Relaxed structures from a DFT study of interstitial H at the coincidence interface of Si-terminated NiSi2(111) with Si-terminated 3C-SiC(111)

They can include metastable forms and reference structures, such as a clean host or a free molecule. Learned potentials proposed many of the starting structures, and made any amorphous part.

A slab (C52HNi36Si124, net moment 1 μB), relaxed in r2SCAN with the first 53 atoms held:
213
Lattice="11.424 0 0 -5.712 9.8935 0 0 0 33.66" pbc="T T F"
Si -5.708 9.89 13.763
Si 3.042 0.821 14.028
Si 6.178 1.5 14.024
Si 9.194 2.215 14.028
Si 0.776 2.957 14.002
Si 3.931 3.791 14.024
Si 7.038 4.592 14.024
Si 4.911 6.846 14.028
Si -3.531 7.741 14.002
Si 2.766 9.078 14.002
Si -1.379 5.365 14.056
Si 1.758 6.009 14.056
Si -0.368 8.403 14.056
C 9.785 0.465 14.499
C 1.231 1.185 14.499
C 6.131 8.232 14.499
C -1.005 3.548 14.603
C 2.133 4.172 14.607
C -3.157 5.958 14.607
C 0.004 6.592 14.64
C 3.144 7.24 14.603
C -2.128 8.987 14.603
C 1.035 9.646 14.607
C 4.431 2.074 14.676
C 7.415 2.792 14.676
C 5.301 5.017 14.676
Si 5.716 3.294 16.214
Si -5.708 9.89 16.165
Si -1.512 3.404 16.433
Si 1.989 3.573 16.428
Si -3.604 6.382 16.428
Si 3.522 6.873 16.433
Si -1.999 9.499 16.433
Si 1.626 9.821 16.428
Si 0.004 6.592 16.542
Ni 3.898 2.085 16.847
Ni 7.672 2.324 16.847
Ni 5.577 5.473 16.847
Ni 0.246 2.234 17.307
Ni -3.891 8.561 17.307
Ni 3.656 8.981 17.307
Ni -1.802 5.4 17.468
Ni 1.938 5.625 17.468
Ni -0.126 8.751 17.468
Si 2.005 0.93 17.752
Si 5.745 1.109 17.826
Si 9.618 1.262 17.752
Si 3.809 4.361 17.826
Si 7.593 4.412 17.826
Si 5.524 7.69 17.752
Si 0.129 4.414 18.026
Si -1.945 7.572 18.026
Si 1.827 7.79 18.026
Si 0.005 0.001 6.5
Si 3.084 0.756 6.509
Si 6.156 1.518 6.527
Si 9.226 2.284 6.51
Si 0.883 3.054 6.504
Si 3.957 3.802 6.524
Si 7.038 4.558 6.528
Si -1.316 5.332 6.508
Si 1.752 6.083 6.508
Si 4.836 6.838 6.506
Si -3.506 7.597 6.504
Si -0.429 8.365 6.508
Si 2.635 9.124 6.504
C 9.665 0.5 7.077
C 1.323 1.275 7.076
C 4.395 2.024 7.108
C 7.472 2.783 7.113
C -0.879 3.555 7.082
C 2.199 4.315 7.104
C 5.28 5.068 7.107
C -3.07 5.828 7.105
C 0.001 6.591 7.103
C 3.074 7.345 7.082
C 6.158 8.114 7.073
C -2.188 8.869 7.082
C 0.881 9.631 7.103
Si 9.664 0.496 8.979
Si 1.319 1.276 8.978
Si 4.394 2.026 9.012
Si 7.473 2.783 9.015
Si -0.883 3.556 8.986
Si 2.194 4.315 9.007
Si 5.28 5.071 9.011
Si -3.066 5.833 9.008
Si 0.003 6.591 9.006
Si 3.075 7.341 8.985
Si 6.163 8.114 8.976
Si -2.183 8.875 8.985
Si 0.882 9.627 9.008
C 4.839 0.248 9.614
C 7.911 0.998 9.611
C -0.452 1.782 9.562
C 2.631 2.542 9.61
C 5.715 3.293 9.624
C 8.791 4.057 9.616
C 0.432 4.819 9.616
C 3.518 5.576 9.615
C 6.605 6.344 9.609
C -1.746 7.106 9.617
C 1.325 7.849 9.616
C 4.396 8.601 9.562
C -3.934 9.392 9.561
Si -0.465 1.776 11.446
Si 4.409 8.594 11.446
Si -3.933 9.407 11.445
Si 4.837 0.254 11.516
Si 7.915 0.986 11.508
Si 2.618 2.545 11.508
Si 5.716 3.294 11.522
Si 8.787 4.053 11.517
Si 0.421 4.815 11.52
Si 3.523 5.575 11.517
Si 6.615 6.352 11.507
Si -1.744 7.12 11.52
Si 1.335 7.841 11.52
C -5.708 9.89 11.932
C 3.082 0.79 12.111
C 6.154 1.511 12.129
C 9.202 2.265 12.112
C 0.831 3.031 12.1
C 3.953 3.806 12.129
C 7.04 4.565 12.128
C -1.336 5.341 12.145
C 1.758 6.057 12.145
C 4.864 6.827 12.111
C -3.494 7.657 12.1
C -0.41 8.378 12.145
C 2.674 9.089 12.1
Si 3.832 2.166 19.267
Si 7.633 2.225 19.266
Si 5.68 5.486 19.267
Si 0.053 2.2 19.525
Si -3.822 8.745 19.526
Si 3.781 8.827 19.526
Si -1.874 5.468 19.664
Si 1.915 5.527 19.665
Si -0.031 8.78 19.665
Ni 1.982 1.076 20.209
Ni 5.741 1.159 20.189
Ni 9.499 1.171 20.199
Ni 3.848 4.335 20.19
Ni 7.55 4.387 20.181
Ni 5.66 7.632 20.198
Ni 0.033 4.368 20.398
Ni -1.939 7.676 20.398
Ni 1.911 7.731 20.401
Si 5.71 9.888 20.921
Si 3.845 0.011 21.038
Si 7.624 0.058 21.032
Si 1.951 3.26 21.036
Si 5.714 3.296 21.049
Si 9.489 3.317 21.03
Si 3.805 6.554 21.036
Si 7.561 6.567 21.027
Si 0.001 6.592 21.107
Si 9.506 1.125 22.549
Si 7.582 4.385 22.54
Si 5.702 7.662 22.548
Si 1.945 1.101 22.557
Si 5.724 1.135 22.553
Si 3.839 4.364 22.554
Si 0.016 4.382 22.676
Si -1.912 7.694 22.676
Si 1.914 7.705 22.68
Ni -5.71 9.891 23.248
Ni 3.841 0.018 23.369
Ni 7.615 0.034 23.365
Ni 1.94 3.286 23.375
Ni 5.722 3.299 23.402
Ni 9.489 3.314 23.354
Ni 0.003 6.593 23.412
Ni 3.818 6.558 23.361
Ni 7.595 6.567 23.357
Si -0.001 2.191 24.085
Si -3.809 8.797 24.085
Si 3.817 8.793 24.098
Si 3.824 2.198 24.172
Si 7.615 2.208 24.184
Si -1.916 5.498 24.162
Si 1.912 5.482 24.167
Si 5.71 5.487 24.183
Si 0.014 8.804 24.165
Si 0.006 0 25.685
Si 7.611 0.02 25.736
Si 9.508 3.302 25.724
Si 3.819 6.575 25.735
Si 7.61 6.583 25.724
Si 3.823 0.015 25.761
Si 1.927 3.291 25.765
Si 5.719 3.299 25.755
Si 0.001 6.592 25.766
Ni -0.008 2.198 26.342
Ni -3.808 8.789 26.342
Ni 3.83 2.204 26.441
Ni -1.909 5.496 26.444
Ni 1.911 5.494 26.448
Ni 0.012 8.796 26.446
Ni 3.812 8.791 26.372
Ni 7.622 2.203 26.475
Ni 5.717 5.496 26.474
Si 9.547 1.095 27.116
Si -0.001 4.37 27.131
Si -1.922 7.709 27.128
Si 1.921 7.698 27.114
Si 5.726 7.716 27.116
Si 1.895 1.092 27.174
Si 5.71 1.105 27.18
Si 3.814 4.384 27.181
Si 7.619 4.398 27.153
H 1.863 1.084 28.665

A slab (C52HNi36Si124, net moment 11.8 μB), relaxed in r2SCAN with the first 53 atoms held:
213
Lattice="11.424 0 0 -5.712 9.8935 0 0 0 33.66" pbc="T T F"
Si -5.708 9.89 13.763
Si 3.042 0.821 14.028
Si 6.178 1.5 14.024
Si 9.194 2.215 14.028
Si 0.776 2.957 14.002
Si 3.931 3.791 14.024
Si 7.038 4.592 14.024
Si 4.911 6.846 14.028
Si -3.531 7.741 14.002
Si 2.766 9.078 14.002
Si -1.379 5.365 14.056
Si 1.758 6.009 14.056
Si -0.368 8.403 14.056
C 9.785 0.465 14.499
C 1.231 1.185 14.499
C 6.131 8.232 14.499
C -1.005 3.548 14.603
C 2.133 4.172 14.607
C -3.157 5.958 14.607
C 0.004 6.592 14.64
C 3.144 7.24 14.603
C -2.128 8.987 14.603
C 1.035 9.646 14.607
C 4.431 2.074 14.676
C 7.415 2.792 14.676
C 5.301 5.017 14.676
Si 5.716 3.294 16.214
Si -5.708 9.89 16.165
Si -1.512 3.404 16.433
Si 1.989 3.573 16.428
Si -3.604 6.382 16.428
Si 3.522 6.873 16.433
Si -1.999 9.499 16.433
Si 1.626 9.821 16.428
Si 0.004 6.592 16.542
Ni 3.898 2.085 16.847
Ni 7.672 2.324 16.847
Ni 5.577 5.473 16.847
Ni 0.246 2.234 17.307
Ni -3.891 8.561 17.307
Ni 3.656 8.981 17.307
Ni -1.802 5.4 17.468
Ni 1.938 5.625 17.468
Ni -0.126 8.751 17.468
Si 2.005 0.93 17.752
Si 5.745 1.109 17.826
Si 9.618 1.262 17.752
Si 3.809 4.361 17.826
Si 7.593 4.412 17.826
Si 5.524 7.69 17.752
Si 0.129 4.414 18.026
Si -1.945 7.572 18.026
Si 1.827 7.79 18.026
H -5.708 9.889 4.984
Si 3.083 0.761 6.507
Si 6.155 1.518 6.521
Si 9.226 2.28 6.507
Si 0.882 3.045 6.503
Si 3.959 3.802 6.521
Si 7.035 4.562 6.521
Si -1.317 5.331 6.502
Si 1.757 6.079 6.502
Si 4.839 6.841 6.507
Si -3.507 7.606 6.503
Si -0.428 8.366 6.502
Si 2.637 9.126 6.503
Si -5.708 9.89 6.47
C 9.676 0.499 7.077
C 1.315 1.263 7.077
C 4.397 2.027 7.109
C 7.473 2.786 7.109
C -0.879 3.556 7.083
C 2.198 4.309 7.102
C 5.278 5.07 7.109
C -3.07 5.833 7.102
C 0.004 6.592 7.097
C 3.075 7.345 7.083
C 6.157 8.121 7.077
C -2.184 8.875 7.083
C 0.884 9.633 7.101
Si 9.664 0.497 8.976
Si 1.32 1.273 8.976
Si 4.396 2.027 9.013
Si 7.474 2.784 9.013
Si -0.882 3.556 8.986
Si 2.194 4.312 9.007
Si 5.279 5.071 9.013
Si -3.065 5.835 9.007
Si 0.004 6.592 9.004
Si 3.076 7.342 8.986
Si 6.164 8.112 8.976
Si -2.182 8.877 8.986
Si 0.883 9.628 9.006
C 4.841 0.249 9.614
C 7.912 0.999 9.607
C -0.451 1.783 9.562
C 2.63 2.539 9.607
C 5.716 3.294 9.624
C 8.791 4.059 9.614
C 0.433 4.819 9.614
C 3.516 5.575 9.614
C 6.605 6.344 9.607
C -1.746 7.107 9.614
C 1.325 7.849 9.614
C 4.396 8.602 9.563
C -3.933 9.39 9.562
Si -0.465 1.776 11.446
Si 4.409 8.594 11.446
Si -3.933 9.406 11.446
Si 4.838 0.254 11.517
Si 7.915 0.986 11.507
Si 2.618 2.544 11.507
Si 5.716 3.294 11.522
Si 8.787 4.054 11.517
Si 0.421 4.815 11.52
Si 3.522 5.574 11.517
Si 6.615 6.352 11.507
Si -1.744 7.12 11.52
Si 1.334 7.841 11.52
C -5.708 9.89 11.931
C 3.083 0.789 12.11
C 6.154 1.511 12.127
C 9.202 2.266 12.11
C 0.831 3.031 12.099
C 3.953 3.806 12.127
C 7.04 4.565 12.127
C -1.336 5.341 12.144
C 1.758 6.057 12.144
C 4.864 6.827 12.11
C -3.494 7.656 12.099
C -0.41 8.378 12.144
C 2.674 9.089 12.099
Si 3.834 2.166 19.267
Si 7.634 2.224 19.266
Si 5.683 5.484 19.267
Si 0.053 2.2 19.525
Si -3.82 8.742 19.526
Si 3.783 8.825 19.526
Si -1.873 5.466 19.664
Si 1.917 5.525 19.664
Si -0.03 8.778 19.665
Ni 1.984 1.075 20.2
Ni 5.744 1.157 20.189
Ni 9.501 1.168 20.199
Ni 3.85 4.334 20.19
Ni 7.551 4.384 20.189
Ni 5.662 7.63 20.199
Ni 0.035 4.367 20.397
Ni -1.937 7.673 20.398
Ni 1.912 7.729 20.397
Si -5.71 9.888 20.921
Si 3.845 0.01 21.035
Si 7.625 0.055 21.032
Si 1.954 3.256 21.033
Si 9.492 3.314 21.034
Si 3.806 6.553 21.036
Si 7.563 6.566 21.031
Si 5.714 3.293 21.052
Si 0.003 6.59 21.107
Si 1.947 1.097 22.549
Si 9.506 1.122 22.547
Si 7.584 4.38 22.55
Si 5.705 7.656 22.547
Si 5.729 1.133 22.55
Si 3.844 4.362 22.551
Si 0.016 4.381 22.674
Si -1.909 7.687 22.675
Si 1.917 7.701 22.674
Ni -5.705 9.888 23.248
Ni 3.843 0.014 23.363
Ni 7.617 0.027 23.367
Ni 1.942 3.282 23.368
Ni 5.719 3.292 23.413
Ni 9.497 3.307 23.362
Ni 0.008 6.59 23.416
Ni 3.819 6.556 23.364
Ni 7.598 6.568 23.366
Si 0.003 2.188 24.095
Si -3.806 8.794 24.094
Si 3.82 8.789 24.095
Si 3.823 2.192 24.183
Si 7.618 2.203 24.183
Si -1.913 5.494 24.162
Si 1.916 5.476 24.164
Si 5.712 5.483 24.183
Si 0.016 8.801 24.163
Si 3.829 0.006 25.733
Si 7.615 0.01 25.735
Si 1.93 3.29 25.735
Si 9.51 3.296 25.733
Si 3.819 6.572 25.734
Si 7.612 6.574 25.733
Si -5.705 9.887 25.658
Si 5.719 3.292 25.767
Si 0.007 6.589 25.768
Ni 0.005 2.187 26.368
Ni -1.904 5.49 26.442
Ni 1.915 5.484 26.444
Ni -3.805 8.792 26.367
Ni 0.01 8.793 26.443
Ni 3.821 8.789 26.368
Ni 3.818 2.191 26.472
Ni 7.623 2.195 26.471
Ni 5.717 5.489 26.471
Si 1.897 1.085 27.112
Si 9.54 1.085 27.112
Si 0.004 4.375 27.126
Si -1.91 7.698 27.125
Si 1.926 7.694 27.126
Si 5.719 7.704 27.111
Si 5.721 1.093 27.174
Si 3.814 4.388 27.176
Si 7.621 4.392 27.173

A slab (C52HNi36Si124, net moment 12.8 μB), relaxed in r2SCAN with the first 53 atoms held:
213
Lattice="11.424 0 0 -5.712 9.8935 0 0 0 33.66" pbc="T T F"
Si -5.708 9.89 13.763
Si 3.042 0.821 14.028
Si 6.178 1.5 14.024
Si 9.194 2.215 14.028
Si 0.776 2.957 14.002
Si 3.931 3.791 14.024
Si 7.038 4.592 14.024
Si 4.911 6.846 14.028
Si -3.531 7.741 14.002
Si 2.766 9.078 14.002
Si -1.379 5.365 14.056
Si 1.758 6.009 14.056
Si -0.368 8.403 14.056
C 9.785 0.465 14.499
C 1.231 1.185 14.499
C 6.131 8.232 14.499
C -1.005 3.548 14.603
C 2.133 4.172 14.607
C -3.157 5.958 14.607
C 0.004 6.592 14.64
C 3.144 7.24 14.603
C -2.128 8.987 14.603
C 1.035 9.646 14.607
C 4.431 2.074 14.676
C 7.415 2.792 14.676
C 5.301 5.017 14.676
Si 5.716 3.294 16.214
Si -5.708 9.89 16.165
Si -1.512 3.404 16.433
Si 1.989 3.573 16.428
Si -3.604 6.382 16.428
Si 3.522 6.873 16.433
Si -1.999 9.499 16.433
Si 1.626 9.821 16.428
Si 0.004 6.592 16.542
Ni 3.898 2.085 16.847
Ni 7.672 2.324 16.847
Ni 5.577 5.473 16.847
Ni 0.246 2.234 17.307
Ni -3.891 8.561 17.307
Ni 3.656 8.981 17.307
Ni -1.802 5.4 17.468
Ni 1.938 5.625 17.468
Ni -0.126 8.751 17.468
Si 2.005 0.93 17.752
Si 5.745 1.109 17.826
Si 9.618 1.262 17.752
Si 3.809 4.361 17.826
Si 7.593 4.412 17.826
Si 5.524 7.69 17.752
Si 0.129 4.414 18.026
Si -1.945 7.572 18.026
Si 1.827 7.79 18.026
Si 3.086 0.76 6.504
Si 6.155 1.518 6.52
Si 9.226 2.283 6.504
Si 0.881 3.048 6.499
Si 3.958 3.802 6.52
Si 7.034 4.563 6.52
Si -1.316 5.331 6.501
Si 1.756 6.079 6.501
Si 4.837 6.839 6.504
Si -3.504 7.604 6.499
Si -0.428 8.366 6.501
Si 2.635 9.124 6.499
Si -5.708 9.89 6.496
C 9.666 0.501 7.078
C 1.322 1.269 7.077
C 4.398 2.026 7.109
C 7.473 2.787 7.109
C -0.879 3.556 7.083
C 2.198 4.31 7.102
C 5.277 5.069 7.109
C -3.069 5.833 7.102
C 0.004 6.592 7.098
C 3.075 7.346 7.083
C 6.159 8.112 7.077
C -2.184 8.875 7.082
C 0.883 9.633 7.102
Si 9.665 0.497 8.979
Si 1.319 1.273 8.979
Si 4.396 2.027 9.013
Si 7.474 2.784 9.013
Si -0.882 3.557 8.986
Si 2.194 4.313 9.007
Si 5.279 5.071 9.013
Si -3.065 5.835 9.007
Si 0.004 6.592 9.004
Si 3.076 7.342 8.986
Si 6.164 8.112 8.979
Si -2.181 8.877 8.986
Si 0.883 9.628 9.007
C 4.84 0.248 9.614
C 7.911 1 9.609
C -0.451 1.783 9.562
C 2.631 2.54 9.609
C 5.716 3.294 9.624
C 8.791 4.059 9.614
C 0.433 4.819 9.614
C 3.516 5.575 9.614
C 6.606 6.342 9.609
C -1.746 7.107 9.614
C 1.325 7.85 9.614
C 4.396 8.602 9.562
C -3.933 9.391 9.562
Si -0.465 1.776 11.446
Si 4.409 8.594 11.447
Si -3.933 9.406 11.446
Si 4.838 0.254 11.517
Si 7.914 0.986 11.508
Si 2.618 2.544 11.508
Si 5.716 3.294 11.523
Si 8.787 4.054 11.517
Si 0.421 4.815 11.52
Si 3.522 5.574 11.517
Si 6.615 6.352 11.508
Si -1.743 7.12 11.52
Si 1.334 7.841 11.52
C -5.708 9.89 11.931
C 3.083 0.79 12.11
C 6.154 1.512 12.128
C 9.202 2.266 12.11
C 0.831 3.031 12.098
C 3.953 3.806 12.128
C 7.04 4.565 12.128
C -1.336 5.341 12.144
C 1.758 6.057 12.144
C 4.864 6.827 12.11
C -3.494 7.656 12.098
C -0.41 8.378 12.144
C 2.674 9.089 12.099
Si 3.832 2.166 19.267
Si 7.633 2.225 19.266
Si 5.681 5.486 19.267
Si 0.053 2.2 19.525
Si -3.822 8.745 19.526
Si 3.781 8.827 19.526
Si -1.873 5.468 19.664
Si 1.915 5.526 19.665
Si -0.031 8.779 19.665
Ni 1.981 1.076 20.209
Ni 5.741 1.158 20.189
Ni 9.499 1.171 20.199
Ni 3.848 4.335 20.19
Ni 7.55 4.386 20.181
Ni 5.66 7.632 20.198
Ni 0.033 4.367 20.398
Ni -1.939 7.676 20.398
Ni 1.911 7.73 20.401
Si 5.71 9.888 20.921
Si 3.845 0.011 21.038
Si 7.624 0.058 21.031
Si 1.951 3.26 21.036
Si 5.714 3.296 21.048
Si 9.489 3.317 21.03
Si 3.805 6.554 21.036
Si 7.562 6.567 21.027
Si 0.001 6.592 21.106
Si 9.506 1.124 22.548
Si 7.583 4.384 22.539
Si 5.702 7.662 22.548
Si 1.945 1.101 22.557
Si 5.725 1.135 22.552
Si 3.84 4.364 22.553
Si 0.017 4.382 22.676
Si -1.912 7.694 22.676
Si 1.914 7.704 22.68
Ni -5.709 9.89 23.247
Ni 3.841 0.018 23.368
Ni 7.615 0.034 23.364
Ni 1.94 3.286 23.375
Ni 5.722 3.299 23.402
Ni 9.489 3.314 23.353
Ni 0.003 6.592 23.411
Ni 3.818 6.558 23.361
Ni 7.595 6.566 23.357
Si -0.001 2.191 24.085
Si -3.809 8.797 24.084
Si 3.817 8.793 24.097
Si 3.824 2.197 24.172
Si 7.616 2.208 24.183
Si -1.916 5.498 24.161
Si 1.912 5.482 24.166
Si 5.71 5.487 24.183
Si 0.014 8.804 24.164
Si 0.005 0 25.685
Si 7.611 0.02 25.735
Si 9.509 3.302 25.723
Si 3.819 6.574 25.735
Si 7.61 6.582 25.723
Si 3.823 0.015 25.761
Si 1.928 3.29 25.765
Si 5.719 3.299 25.755
Si 0.001 6.592 25.765
Ni -0.008 2.197 26.342
Ni -3.808 8.788 26.342
Ni 3.83 2.204 26.44
Ni -1.909 5.495 26.443
Ni 1.911 5.494 26.447
Ni 0.012 8.796 26.445
Ni 3.812 8.791 26.371
Ni 7.622 2.203 26.474
Ni 5.718 5.496 26.474
Si 9.547 1.095 27.116
Si 0 4.37 27.131
Si -1.922 7.708 27.128
Si 1.921 7.698 27.113
Si 5.726 7.716 27.116
Si 1.895 1.092 27.174
Si 5.711 1.105 27.18
Si 3.814 4.384 27.181
Si 7.619 4.398 27.153
H 1.865 1.084 28.664
